Relaxed point defects in SbScO4 (P2/c)

Each is one defect in a periodic cell, named by the atoms that it adds and removes. Nearby atoms may have rearranged, and its site needn't be the most stable one. Unless it was free, the lattice is the bulk crystal's, which may come from another functional.

Sc in place of one O atom (O63Sb16Sc17, charge -1), loosely relaxed in r2SCAN:
96
Lattice="9.5639 -5.6582 -0.1388 -9.5639 -5.6582 0.1388 0.3286 -5.6582 -10.3491" pbc="T T T"
O 3.983 -11.72 -10.292
O -1.064 -14.649 -9.958
O -0.706 -6.321 -10.005
O -0.687 -11.994 -9.943
O -5.513 -11.816 -9.889
O -0.974 -9.138 -9.88
O 3.864 -9.056 -9.931
O -5.599 -8.972 -9.702
Sb 5.048 -10.377 -9.173
Sc -2.369 -13.223 -9.068
Sc 2.689 -7.553 -9.085
Sb 0.293 -10.337 -9.049
Sc -2.114 -7.558 -8.967
Sb 0.298 -4.958 -8.987
Sc 0.441 -13.615 -8.907
Sb -4.475 -10.344 -8.942
Sc 3.195 -12.847 -8.794
O 1.442 -11.828 -8.407
O 5.975 -11.951 -8.346
O 6.2 -9.137 -8.318
O 1.541 -9.098 -8.25
O -3.274 -9.096 -8.106
O 2.123 -14.273 -7.97
O -3.491 -11.863 -8.014
O 1.349 -6.362 -7.965
O 3.812 -10.806 -7.673
O -1.101 -13.77 -7.545
O -0.819 -10.669 -7.486
O -5.575 -10.695 -7.3
O -0.966 -7.956 -7.274
O 3.771 -7.84 -7.312
O -0.982 -5.344 -7.325
Sc 7.365 -9.5 -6.631
Sc 2.614 -9.453 -6.505
Sb 4.991 -6.58 -6.519
Sc -2.072 -9.482 -6.389
Sb 0.162 -6.688 -6.374
Sb -4.615 -6.793 -6.332
Sb 0.265 -12.307 -6.24
Sc -6.976 -9.55 -6.169
O 6.266 -7.834 -5.782
O 5.919 -10.79 -5.679
O 1.453 -7.88 -5.598
O -3.153 -7.841 -5.568
O -3.505 -10.761 -5.463
O 1.185 -5.127 -5.505
O 1.3 -10.663 -5.389
O -7.964 -8.011 -5.296
O 3.877 -6.192 -4.899
O 3.717 -9.086 -4.75
O -0.89 -6.249 -4.729
O -1.075 -3.463 -4.736
O -0.928 -11.794 -4.627
O -5.724 -9.064 -4.618
O -1.025 -9.08 -4.623
O -5.707 -6.202 -4.633
Sb 4.908 -10.386 -3.965
Sc 7.328 -7.56 -4.018
Sc 2.552 -7.567 -3.881
Sb 0.126 -4.709 -3.863
Sb -4.576 -10.379 -3.834
Sb 0.179 -10.324 -3.78
Sc -2.252 -7.535 -3.802
Sc -6.984 -7.541 -3.689
O 6.161 -9.135 -3.193
O 5.983 -6.246 -3.05
O -3.37 -9.127 -3.037
O 1.412 -9.085 -2.951
O 1.383 -3.51 -3.037
O 1.183 -11.903 -2.937
O -3.638 -6.208 -2.852
O 1.182 -6.221 -2.925
O 3.862 -5.044 -2.374
O -1.01 -5.062 -2.248
O -0.909 -10.691 -2.135
O -1.134 -7.811 -2.084
O 3.619 -7.81 -2.13
O -5.738 -4.982 -2.11
O -1.164 -2.179 -2.109
O -5.964 -7.822 -1.94
Sb 4.883 -6.541 -1.42
Sc -2.328 -9.392 -1.272
Sb 0.066 -6.528 -1.316
Sc 2.478 -3.798 -1.309
Sc -2.355 -3.72 -1.267
Sb 0.103 -0.949 -1.315
Sc 2.468 -9.36 -1.185
Sb -4.769 -6.504 -1.218
O 6.08 -7.801 -0.578
O -3.588 -7.825 -0.505
O 5.874 -5.041 -0.46
O 1.284 -2.228 -0.481
O 1.255 -7.784 -0.35
O 0.976 -4.97 -0.436
O -8.386 -5.19 -0.245
O -3.679 -5.061 -0.233

Sc in place of one O atom (O63Sb16Sc17, charge +2, atomic moments summing to 0.9 μB), loosely relaxed in r2SCAN:
96
Lattice="9.5639 -5.6582 -0.1388 -9.5639 -5.6582 0.1388 0.3286 -5.6582 -10.3491" pbc="T T T"
O 4.091 -11.788 -10.207
O 3.88 -9.134 -9.953
O -0.685 -6.286 -9.99
O -0.733 -11.976 -9.88
O -5.511 -11.889 -9.897
O -1.144 -14.707 -9.844
O -0.959 -9.167 -9.847
O -5.726 -9.105 -9.65
Sb 5.114 -10.385 -9.171
Sc 0.271 -13.612 -9.065
Sc -2.477 -13.143 -9.136
Sb 0.293 -10.377 -9.051
Sc 2.717 -7.632 -9.108
Sc 3.108 -12.96 -9.023
Sc -2.082 -7.574 -8.996
Sb 0.417 -4.99 -8.966
Sb -4.488 -10.393 -8.943
O 6.256 -9.111 -8.308
O 6.049 -11.944 -8.231
O 1.581 -9.225 -8.232
O -3.246 -9.148 -8.169
O 1.326 -12.057 -8.102
O -3.488 -11.857 -7.96
O 1.338 -6.467 -8.025
O 3.907 -10.864 -7.591
O -0.92 -13.502 -7.351
O -0.742 -10.736 -7.367
O -0.906 -5.274 -7.374
O -5.648 -10.763 -7.333
O -1.004 -7.95 -7.256
O 3.789 -7.893 -7.321
O -5.767 -7.916 -7.107
Sc 7.415 -9.458 -6.61
Sc 2.632 -9.437 -6.477
Sb 4.963 -6.609 -6.492
Sb 0.218 -12.201 -6.371
Sc -2.177 -9.456 -6.41
Sb 0.177 -6.689 -6.397
Sb -4.541 -6.58 -6.381
Sc -6.848 -9.484 -6.205
O 6.267 -7.838 -5.778
O 1.45 -13.55 -5.735
O 6.007 -10.704 -5.635
O 1.45 -7.903 -5.611
O -3.32 -7.839 -5.615
O 1.196 -5.066 -5.621
O -3.581 -10.738 -5.463
O 1.274 -10.75 -5.458
O 3.854 -6.22 -4.882
O -0.913 -11.869 -4.799
O -0.886 -6.258 -4.773
O -5.671 -6.216 -4.767
O -1.085 -9.125 -4.666
O 3.705 -9.12 -4.732
O -1.084 -3.453 -4.745
O -5.869 -9.123 -4.562
Sb 4.923 -10.381 -3.953
Sc 7.32 -7.584 -4.006
Sc 2.545 -7.58 -3.879
Sb 0.152 -4.694 -3.942
Sb -4.628 -10.403 -3.806
Sb 0.133 -10.35 -3.825
Sc -7.062 -7.508 -3.783
Sc -2.285 -7.548 -3.836
O 6.152 -9.128 -3.162
O 5.973 -6.26 -3.055
O 1.26 -6.137 -3.059
O 1.363 -3.432 -3.125
O 1.136 -11.909 -2.983
O -3.423 -9.133 -3.049
O 1.345 -9.096 -2.972
O -3.655 -6.219 -2.872
O 3.87 -5.065 -2.31
O -0.953 -5.038 -2.29
O -0.962 -10.744 -2.204
O -5.762 -5.017 -2.151
O -1.254 -7.857 -2.115
O 3.577 -7.819 -2.087
O -1.188 -2.197 -2.092
O -6.03 -7.799 -2.036
Sb 0.102 -6.563 -1.439
Sb 4.908 -6.586 -1.419
Sc 2.436 -3.789 -1.362
Sc -2.348 -9.43 -1.306
Sb -4.806 -6.542 -1.253
Sc -2.336 -3.777 -1.268
Sb 0.079 -0.969 -1.32
Sc 2.451 -9.42 -1.231
O 6.062 -7.867 -0.559
O -3.637 -7.881 -0.519
O 1.272 -2.252 -0.494
O 5.929 -5.106 -0.426
O -8.413 -5.201 -0.272
O 1.077 -5.062 -0.306
O -3.684 -5.144 -0.225
O 1.365 -7.924 -0.108

Sc in place of one O atom (O63Sb16Sc17, charge +4, atomic moments summing to 0.7 μB), loosely relaxed in r2SCAN:
96
Lattice="9.5639 -5.6582 -0.1388 -9.5639 -5.6582 0.1388 0.3286 -5.6582 -10.3491" pbc="T T T"
O 4.096 -11.763 -10.214
O -0.778 -6.398 -10.049
O -0.703 -12.038 -9.931
O -5.556 -11.86 -9.915
O 3.884 -9.111 -9.946
O -1.036 -14.867 -9.797
O -1.005 -9.215 -9.85
O -5.873 -9.085 -9.604
Sb 5.127 -10.363 -9.17
Sc 0.305 -13.622 -9.069
Sc -2.479 -13.112 -9.064
Sc 2.715 -7.606 -9.103
Sb 0.21 -5.076 -9.056
Sc 3.121 -12.886 -8.998
Sb 0.283 -10.351 -9.043
Sc -2.159 -7.641 -8.991
Sb -4.562 -10.368 -8.942
O 6.281 -9.097 -8.314
O 6.066 -11.919 -8.222
O 1.572 -9.205 -8.245
O 1.317 -12.052 -8.128
O -3.309 -9.145 -8.143
O 1.316 -6.373 -8.051
O -3.537 -11.843 -7.974
O 3.898 -10.877 -7.616
O -0.904 -13.486 -7.395
O -0.757 -10.748 -7.39
O -0.873 -5.196 -7.379
O -5.68 -10.757 -7.321
O -1.011 -7.902 -7.261
O 3.777 -7.877 -7.321
O -5.764 -7.897 -7.108
Sc 7.382 -9.428 -6.571
Sc 2.642 -9.433 -6.476
Sb 4.943 -6.592 -6.482
Sb 0.213 -12.192 -6.358
Sc -2.181 -9.432 -6.39
Sb 0.193 -6.67 -6.386
Sb -4.531 -6.57 -6.37
Sc -6.838 -9.482 -6.171
O 1.446 -13.548 -5.751
O 6.273 -7.813 -5.793
O 5.994 -10.685 -5.632
O 1.455 -7.894 -5.621
O -3.3 -7.813 -5.583
O 1.218 -5.086 -5.558
O -3.582 -10.719 -5.464
O 1.267 -10.74 -5.471
O 3.853 -6.198 -4.866
O -0.918 -11.861 -4.798
O -5.675 -6.206 -4.765
O -0.884 -6.24 -4.769
O 3.695 -9.105 -4.729
O -1.082 -3.451 -4.733
O -1.088 -9.105 -4.65
O -5.847 -9.093 -4.548
Sc 7.308 -7.571 -4.006
Sb 4.906 -10.374 -3.946
Sc 2.542 -7.568 -3.879
Sb 0.139 -4.695 -3.909
Sb -4.611 -10.381 -3.799
Sb 0.131 -10.344 -3.83
Sc -7.051 -7.498 -3.778
Sc -2.262 -7.523 -3.812
O 6.134 -9.114 -3.175
O 1.367 -3.445 -3.114
O 1.148 -11.894 -2.965
O -3.394 -9.114 -3.023
O 1.351 -9.102 -2.991
O 5.979 -6.24 -3.049
O -3.647 -6.204 -2.853
O 1.209 -6.187 -2.936
O -0.978 -5.059 -2.255
O 3.866 -5.055 -2.316
O -0.974 -10.755 -2.212
O 3.568 -7.822 -2.083
O -5.773 -5.019 -2.144
O -1.201 -2.232 -2.113
O -6.01 -7.801 -2.029
O -1.144 -7.835 -2.039
Sb 4.9 -6.577 -1.432
Sb 0.074 -6.513 -1.373
Sc 2.463 -3.765 -1.36
Sb 0.055 -1.002 -1.359
Sc -2.352 -9.436 -1.307
Sc 2.44 -9.412 -1.271
Sc -2.393 -3.774 -1.282
Sb -4.795 -6.538 -1.237
O 6.012 -7.88 -0.556
O -3.577 -7.85 -0.483
O 1.266 -2.229 -0.493
O 1.042 -10.806 -0.359
O 5.929 -5.086 -0.434
O 1.253 -7.771 -0.298
O 1.033 -5.072 -0.334
O -3.727 -5.111 -0.206

Sc in place of one Sb atom (O64Sb15Sc17, charge -2), loosely relaxed in r2SCAN:
96
Lattice="9.5639 -5.6582 -0.1388 -9.5639 -5.6582 0.1388 0.3286 -5.6582 -10.3491" pbc="T T T"
O 4.042 -11.896 -10.063
O -0.775 -6.293 -10.071
O -0.735 -11.89 -9.994
O -1.043 -14.724 -9.897
O -5.509 -11.896 -9.922
O 3.824 -9.131 -9.904
O -5.703 -9.134 -9.794
O -0.945 -9.143 -9.849
Sc 0.288 -15.973 -9.056
Sc -2.103 -13.248 -9.057
Sc 2.679 -13.249 -9.055
Sb 0.288 -10.392 -9.056
Sb 5.056 -10.39 -9.122
Sc 2.62 -7.489 -9.075
Sb -4.481 -10.39 -8.989
Sc -2.043 -7.489 -9.037
O 1.522 -9.144 -8.264
O 6.279 -9.134 -8.319
O 1.62 -14.726 -8.217
O 6.084 -11.896 -8.191
O -3.248 -9.131 -8.209
O 1.31 -11.891 -8.119
O -3.466 -11.896 -8.05
O 1.349 -6.294 -8.043
O 3.963 -10.723 -7.463
O -0.815 -10.73 -7.411
O -1.024 -13.497 -7.27
O -5.579 -10.727 -7.339
O -1.023 -7.859 -7.257
O 3.761 -7.837 -7.331
O -0.861 -5.115 -7.315
O -5.778 -7.829 -7.169
Sc 7.415 -9.449 -6.595
Sb 0.206 -12.242 -6.48
Sc -2.185 -9.404 -6.457
Sc 2.589 -9.388 -6.507
Sb 0.207 -6.562 -6.484
Sb 4.996 -6.579 -6.543
Sc -6.987 -9.433 -6.392
Sb -4.564 -6.567 -6.395
O 1.434 -13.488 -5.669
O 6.224 -7.832 -5.745
O 6.013 -10.725 -5.593
O -3.329 -7.825 -5.607
O 1.425 -7.845 -5.649
O -3.552 -10.726 -5.463
O 1.224 -10.727 -5.545
O 1.243 -5.079 -5.491
O 3.889 -6.254 -4.889
O -0.908 -11.908 -4.846
O -0.873 -6.282 -4.775
O -1.115 -9.155 -4.682
O 3.672 -9.141 -4.743
O -5.676 -6.245 -4.745
O -1.11 -3.497 -4.666
O -5.885 -9.139 -4.598
Sb 4.906 -10.397 -3.951
Sc 7.304 -7.561 -3.994
Sb 0.121 -10.414 -3.891
Sc 2.508 -7.562 -3.907
Sb 0.126 -4.755 -3.873
Sb -4.658 -10.4 -3.813
Sc -7.054 -7.578 -3.785
Sc -2.263 -7.578 -3.839
O 6.139 -9.141 -3.16
O 1.358 -9.155 -3.098
O 1.362 -3.497 -3.082
O 1.12 -11.94 -2.988
O -3.432 -9.139 -3.026
O 5.923 -6.253 -3.013
O 1.155 -6.25 -2.917
O -3.641 -6.245 -2.88
O -0.997 -10.737 -2.273
O 3.8 -5.067 -2.301
O 3.588 -7.832 -2.157
O -5.766 -5.065 -2.17
O -0.976 -5.069 -2.218
O -1.186 -7.83 -2.094
O -1.178 -2.187 -2.114
O -5.988 -7.824 -2.017
Sb 4.816 -6.578 -1.359
Sc 2.395 -9.449 -1.306
Sb 0.042 -6.584 -1.283
Sc -2.342 -3.73 -1.256
Sc 2.431 -3.744 -1.307
Sb 0.04 -0.904 -1.279
Sc -2.33 -9.433 -1.232
Sb -4.753 -6.565 -1.229
O 6.051 -7.836 -0.57
O -3.539 -7.829 -0.455
O 1.272 -7.837 -0.493
O 1.27 -2.2 -0.506
O 1.107 -10.774 -0.45
O 1.062 -5.072 -0.352
O 5.826 -5.068 -0.424
O -3.716 -5.064 -0.3

Sc in place of one Sb atom (O64Sb15Sc17, charge -1, atomic moments summing to 0.8 μB), loosely relaxed in r2SCAN:
96
Lattice="9.5639 -5.6582 -0.1388 -9.5639 -5.6582 0.1388 0.3286 -5.6582 -10.3491" pbc="T T T"
O 4.044 -11.892 -10.073
O -0.782 -6.291 -10.074
O -0.734 -11.898 -9.994
O -1.049 -14.729 -9.88
O -5.513 -11.889 -9.919
O -0.948 -9.146 -9.851
O 3.831 -9.128 -9.908
O -5.73 -9.136 -9.767
Sc 0.288 -16.015 -9.056
Sc 2.699 -13.196 -9.063
Sb 0.288 -10.39 -9.057
Sb 5.054 -10.393 -9.132
Sc 2.624 -7.498 -9.077
Sc -2.123 -13.196 -9.049
Sb -4.479 -10.393 -8.981
Sc -2.049 -7.498 -9.035
O 1.524 -9.146 -8.262
O 6.307 -9.135 -8.346
O 1.625 -14.729 -8.233
O 6.088 -11.889 -8.194
O -3.255 -9.129 -8.205
O 1.309 -11.897 -8.118
O -3.469 -11.893 -8.039
O 1.357 -6.292 -8.04
O 3.969 -10.722 -7.471
O -0.819 -10.733 -7.416
O -1.007 -13.506 -7.285
O -5.585 -10.727 -7.336
O -1.02 -7.858 -7.258
O 3.774 -7.846 -7.336
O -0.85 -5.118 -7.318
O -5.778 -7.828 -7.174
Sc 7.424 -9.454 -6.588
Sb 0.203 -12.237 -6.477
Sc -2.185 -9.404 -6.453
Sc 2.59 -9.398 -6.504
Sb 0.213 -6.569 -6.476
Sb 4.994 -6.581 -6.536
Sc -6.959 -9.435 -6.362
Sb -4.56 -6.566 -6.395
O 6.233 -7.837 -5.758
O 1.436 -13.495 -5.685
O 1.433 -7.849 -5.651
O 6.015 -10.723 -5.596
O -3.325 -7.823 -5.608
O -3.555 -10.727 -5.461
O 1.223 -10.731 -5.542
O 1.249 -5.078 -5.495
O 3.887 -6.253 -4.887
O -0.911 -11.907 -4.846
O -0.868 -6.278 -4.776
O -1.117 -9.15 -4.678
O 3.674 -9.137 -4.742
O -5.676 -6.242 -4.749
O -1.105 -3.495 -4.669
O -5.88 -9.133 -4.594
Sb 4.905 -10.395 -3.952
Sc 7.304 -7.566 -3.997
Sb 0.117 -10.41 -3.89
Sc 2.508 -7.566 -3.905
Sb 0.131 -4.752 -3.873
Sb -4.658 -10.401 -3.813
Sc -7.056 -7.566 -3.785
Sc -2.261 -7.566 -3.84
O 6.137 -9.137 -3.161
O 1.352 -9.152 -3.094
O 1.364 -3.492 -3.086
O 1.115 -11.936 -2.987
O -3.436 -9.132 -3.031
O 5.925 -6.253 -3.014
O -3.641 -6.242 -2.876
O 1.158 -6.249 -2.917
O -1.002 -10.736 -2.269
O 3.804 -5.068 -2.302
O -5.768 -5.064 -2.168
O -0.975 -5.073 -2.222
O -1.188 -7.837 -2.078
O 3.579 -7.837 -2.144
O -1.185 -2.192 -2.112
O -5.991 -7.822 -2.016
Sb 4.817 -6.58 -1.364
Sc 2.387 -9.455 -1.314
Sc -2.358 -9.435 -1.264
Sb 0.046 -6.578 -1.285
Sc -2.343 -3.741 -1.26
Sc 2.432 -3.746 -1.311
Sb 0.034 -0.912 -1.287
Sb -4.757 -6.565 -1.229
O 6.038 -7.845 -0.566
O -3.538 -7.827 -0.45
O 1.255 -7.848 -0.478
O 1.267 -2.199 -0.505
O 1.096 -10.776 -0.446
O 5.833 -5.068 -0.427
O -3.721 -5.064 -0.292
O 1.067 -5.075 -0.348

Sb in place of one O atom (O63Sb17Sc16, charge +1), loosely relaxed in r2SCAN:
96
Lattice="9.5639 -5.6582 -0.1388 -9.5639 -5.6582 0.1388 0.3286 -5.6582 -10.3491" pbc="T T T"
O 4.072 -11.932 -10.06
O -0.801 -6.223 -10.089
O -0.907 -14.747 -9.914
O -5.484 -11.894 -9.932
O -0.711 -11.904 -9.917
O -0.929 -9.105 -9.884
O 3.816 -9.136 -9.895
O -5.733 -9.141 -9.734
Sb 0.3 -16.073 -9.196
Sb 5.044 -10.401 -9.166
Sc 2.652 -13.151 -9.13
Sb 0.319 -10.324 -9.084
Sc 2.635 -7.503 -9.108
Sc -2.077 -13.217 -9.043
Sb -4.435 -10.392 -9.045
Sc -2.082 -7.546 -9.018
O 6.209 -9.039 -8.44
O 1.305 -6.181 -8.356
O 1.502 -14.749 -8.278
O -3.271 -9.113 -8.209
O 1.5 -9.075 -8.22
O 1.362 -11.79 -8.086
O 6.159 -11.801 -8.133
O -3.436 -11.887 -8.04
O 8.616 -10.391 -7.703
O -0.84 -10.656 -7.455
O 4.028 -10.697 -7.452
O -5.572 -10.746 -7.423
O -1.084 -7.874 -7.257
O -5.758 -7.767 -7.264
O 3.705 -7.801 -7.33
O -0.816 -13.48 -7.216
Sc 6.96 -9.488 -6.658
Sb 4.943 -6.558 -6.567
Sb 0.229 -11.98 -6.469
Sc 2.64 -9.401 -6.49
Sc -6.6 -9.347 -6.476
Sc -2.239 -9.405 -6.424
Sb -4.554 -6.559 -6.377
Sb 0.212 -6.768 -6.304
Sb 0.282 -3.701 -6.284
O 6.14 -7.832 -5.793
O 1.44 -13.32 -5.695
O -3.42 -7.891 -5.596
O 6.01 -10.801 -5.516
O -3.618 -10.742 -5.466
O 1.244 -10.635 -5.473
O 1.474 -8.039 -5.507
O 8.325 -9.099 -5.141
O 3.771 -6.206 -4.943
O -0.907 -11.86 -4.847
O -1.145 -9.174 -4.675
O 3.739 -9.16 -4.722
O -1.015 -6.414 -4.657
O -5.69 -6.264 -4.745
O -5.935 -9.164 -4.596
Sc 7.29 -7.566 -4.066
Sb 4.897 -10.44 -3.89
Sb -4.7 -10.444 -3.796
Sb 0.106 -10.362 -3.834
Sc 2.561 -7.65 -3.845
Sc -2.306 -7.608 -3.805
Sc -7.035 -7.566 -3.668
Sb 0.236 -4.909 -3.688
O 6.202 -9.185 -3.21
O 5.884 -6.322 -3.065
O 1.118 -11.912 -2.973
O -3.479 -9.208 -2.99
O 1.367 -9.172 -3.01
O 1.419 -3.382 -2.942
O -3.637 -6.268 -2.84
O 1.231 -6.391 -2.74
O -1.033 -10.785 -2.259
O 3.778 -5.142 -2.296
O -1.186 -2.228 -2.191
O -1.202 -7.897 -2.055
O 3.647 -7.926 -2.11
O -5.771 -5.126 -2.138
O -0.93 -5.12 -2.097
O -5.924 -7.876 -1.979
Sb 4.843 -6.62 -1.37
Sc -2.359 -9.465 -1.264
Sc 2.463 -9.469 -1.288
Sc -2.33 -3.754 -1.291
Sc 2.438 -3.79 -1.29
Sb 0.021 -0.978 -1.345
Sb 0.022 -6.683 -1.196
Sb -4.713 -6.615 -1.201
O 6.08 -7.855 -0.574
O 1.033 -10.738 -0.487
O 1.24 -2.201 -0.493
O 1.262 -7.931 -0.432
O -3.463 -7.843 -0.415
O 5.833 -5.094 -0.438
O -3.676 -5.082 -0.316
O 1.114 -5.148 -0.294

Sb in place of one O atom (O63Sb17Sc16, charge +3), loosely relaxed in r2SCAN:
96
Lattice="9.5639 -5.6582 -0.1388 -9.5639 -5.6582 0.1388 0.3286 -5.6582 -10.3491" pbc="T T T"
O 4.106 -11.789 -10.202
O -0.735 -6.433 -10.052
O 3.897 -9.132 -9.958
O -5.55 -11.858 -9.925
O -1.002 -9.249 -9.853
O -1.06 -14.632 -9.847
O -0.569 -12.099 -9.842
O -5.855 -9.08 -9.622
Sb 5.148 -10.373 -9.178
Sc -2.408 -13.1 -9.104
Sc 2.739 -7.629 -9.117
Sb 0.507 -13.836 -8.964
Sb 0.314 -10.34 -9.022
Sc -2.131 -7.645 -8.982
Sb 0.333 -5.19 -9.007
Sc 3.086 -12.886 -8.95
Sb -4.558 -10.371 -8.949
O 6.318 -9.108 -8.338
O 6.079 -11.934 -8.23
O 1.574 -9.147 -8.244
O -3.311 -9.145 -8.15
O -3.537 -11.853 -7.991
O 1.385 -11.792 -8.032
O 1.343 -6.517 -7.983
O 3.936 -10.858 -7.606
O -0.873 -13.472 -7.414
O -0.801 -10.739 -7.392
O -5.687 -10.76 -7.328
O -1.01 -7.962 -7.251
O 3.798 -7.899 -7.33
O -0.907 -5.301 -7.318
O -5.753 -7.892 -7.098
Sc 7.406 -9.476 -6.6
Sc 2.636 -9.434 -6.488
Sb 4.954 -6.606 -6.498
Sb 0.226 -12.135 -6.364
Sc -2.193 -9.453 -6.393
Sb 0.168 -6.716 -6.351
Sb -4.514 -6.566 -6.379
Sc -6.873 -9.467 -6.21
O 1.441 -13.513 -5.754
O 6.295 -7.824 -5.818
O 6.014 -10.694 -5.63
O 1.449 -7.917 -5.585
O -3.304 -7.821 -5.59
O 1.212 -5.094 -5.562
O -3.587 -10.733 -5.467
O 1.256 -10.7 -5.455
O 3.864 -6.228 -4.874
O -0.932 -11.85 -4.815
O -5.668 -6.207 -4.777
O 3.705 -9.109 -4.742
O -0.877 -6.27 -4.72
O -1.081 -3.47 -4.741
O -5.863 -9.124 -4.574
O -1.102 -9.108 -4.648
Sb 4.912 -10.375 -3.957
Sc 7.312 -7.579 -4.027
Sc 2.548 -7.576 -3.868
Sb 0.145 -4.704 -3.909
Sb -4.62 -10.4 -3.805
Sb 0.121 -10.34 -3.825
Sc -7.043 -7.51 -3.792
Sc -2.284 -7.54 -3.814
O 6.143 -9.121 -3.182
O 5.975 -6.259 -3.056
O 1.372 -3.449 -3.123
O 1.126 -11.928 -3.027
O -3.408 -9.131 -3.021
O 1.36 -9.115 -2.997
O -3.65 -6.208 -2.865
O 1.211 -6.182 -2.936
O 3.865 -5.072 -2.318
O -0.971 -10.752 -2.21
O -5.77 -5.03 -2.165
O -0.971 -5.042 -2.237
O -1.172 -7.804 -2.066
O 3.591 -7.84 -2.093
O -1.193 -2.23 -2.131
O -6.012 -7.806 -2.039
Sb 4.904 -6.587 -1.425
Sb 0.065 -6.51 -1.371
Sc 2.459 -3.784 -1.364
Sb 0.086 -1.015 -1.379
Sc -2.327 -9.406 -1.292
Sc 2.445 -9.448 -1.276
Sc -2.385 -3.758 -1.284
Sb -4.797 -6.54 -1.246
O 6.035 -7.877 -0.553
O 1.122 -10.896 -0.455
O -3.592 -7.843 -0.494
O 1.271 -2.274 -0.505
O 1.225 -7.809 -0.434
O 5.948 -5.09 -0.441
O 1.052 -5.079 -0.333
O -3.713 -5.116 -0.217

Sb in place of one O atom (O63Sb17Sc16, charge +5), loosely relaxed in r2SCAN:
96
Lattice="9.5639 -5.6582 -0.1388 -9.5639 -5.6582 0.1388 0.3286 -5.6582 -10.3491" pbc="T T T"
O 4.08 -11.742 -10.234
O -0.819 -6.492 -10.1
O -5.56 -11.854 -9.941
O -1.03 -9.293 -9.855
O 3.895 -9.099 -9.946
O -0.958 -14.901 -9.802
O -0.592 -12.218 -9.841
O -5.813 -9.088 -9.636
Sb 5.132 -10.362 -9.176
Sc -2.458 -13.113 -9.073
Sc 2.73 -7.596 -9.108
Sb 0.125 -5.176 -9.106
Sc 3.209 -12.928 -8.986
Sb -4.544 -10.395 -8.951
Sb 0.308 -10.344 -9.036
Sc -2.192 -7.696 -8.998
Sb 0.488 -13.771 -8.94
O 6.325 -9.118 -8.334
O 6.052 -11.948 -8.243
O 1.588 -9.192 -8.248
O 1.348 -12.038 -8.14
O -3.302 -9.176 -8.13
O 1.331 -6.299 -8.062
O -3.532 -11.869 -7.988
O 3.909 -10.879 -7.615
O -0.878 -13.454 -7.43
O -0.73 -10.746 -7.383
O -0.845 -5.149 -7.409
O -5.67 -10.764 -7.332
O -0.994 -7.874 -7.282
O 3.789 -7.877 -7.33
O -5.739 -7.908 -7.09
Sc 7.369 -9.44 -6.558
Sc 2.665 -9.42 -6.476
Sb 4.952 -6.59 -6.489
Sc -2.167 -9.422 -6.376
Sb 0.21 -6.656 -6.384
Sb -4.517 -6.57 -6.366
Sb 0.227 -12.156 -6.316
Sc -6.852 -9.483 -6.205
O 1.443 -13.529 -5.75
O 6.296 -7.811 -5.817
O 6.001 -10.687 -5.632
O 1.472 -7.88 -5.631
O -3.279 -7.81 -5.586
O 1.219 -5.076 -5.554
O -3.57 -10.722 -5.471
O 1.282 -10.715 -5.456
O 3.867 -6.21 -4.872
O -0.914 -11.844 -4.781
O -5.667 -6.21 -4.766
O -0.889 -6.219 -4.788
O 3.7 -9.104 -4.727
O -1.073 -3.441 -4.744
O -5.859 -9.108 -4.568
O -1.069 -9.089 -4.646
Sc 7.3 -7.568 -4.012
Sb 4.905 -10.379 -3.947
Sc 2.552 -7.563 -3.875
Sb 0.139 -4.686 -3.903
Sb -4.614 -10.383 -3.814
Sb 0.142 -10.324 -3.813
Sc -7.032 -7.515 -3.778
Sc -2.253 -7.508 -3.817
O 6.133 -9.114 -3.19
O 1.363 -3.439 -3.101
O 1.176 -11.878 -2.958
O -3.394 -9.112 -3.041
O 1.36 -9.089 -2.97
O 5.986 -6.234 -3.048
O -3.638 -6.206 -2.856
O 1.204 -6.188 -2.939
O -0.995 -5.087 -2.254
O 3.868 -5.061 -2.328
O -0.965 -10.771 -2.208
O 3.559 -7.828 -2.074
O -5.756 -5.03 -2.141
O -1.192 -2.266 -2.14
O -1.147 -7.854 -2.036
O -5.997 -7.82 -2.032
Sb 4.9 -6.58 -1.437
Sb 0.069 -6.532 -1.383
Sc 2.473 -3.784 -1.356
Sb 0.062 -1.036 -1.393
Sc -2.37 -9.445 -1.34
Sc 2.47 -9.446 -1.274
Sc -2.405 -3.788 -1.304
Sb -4.778 -6.561 -1.244
O 5.999 -7.902 -0.567
O -3.56 -7.874 -0.486
O 1.27 -2.232 -0.491
O 5.944 -5.095 -0.432
O 0.999 -10.802 -0.313
O 1.243 -7.788 -0.309
O 1.007 -5.085 -0.34
O -3.688 -5.16 -0.199
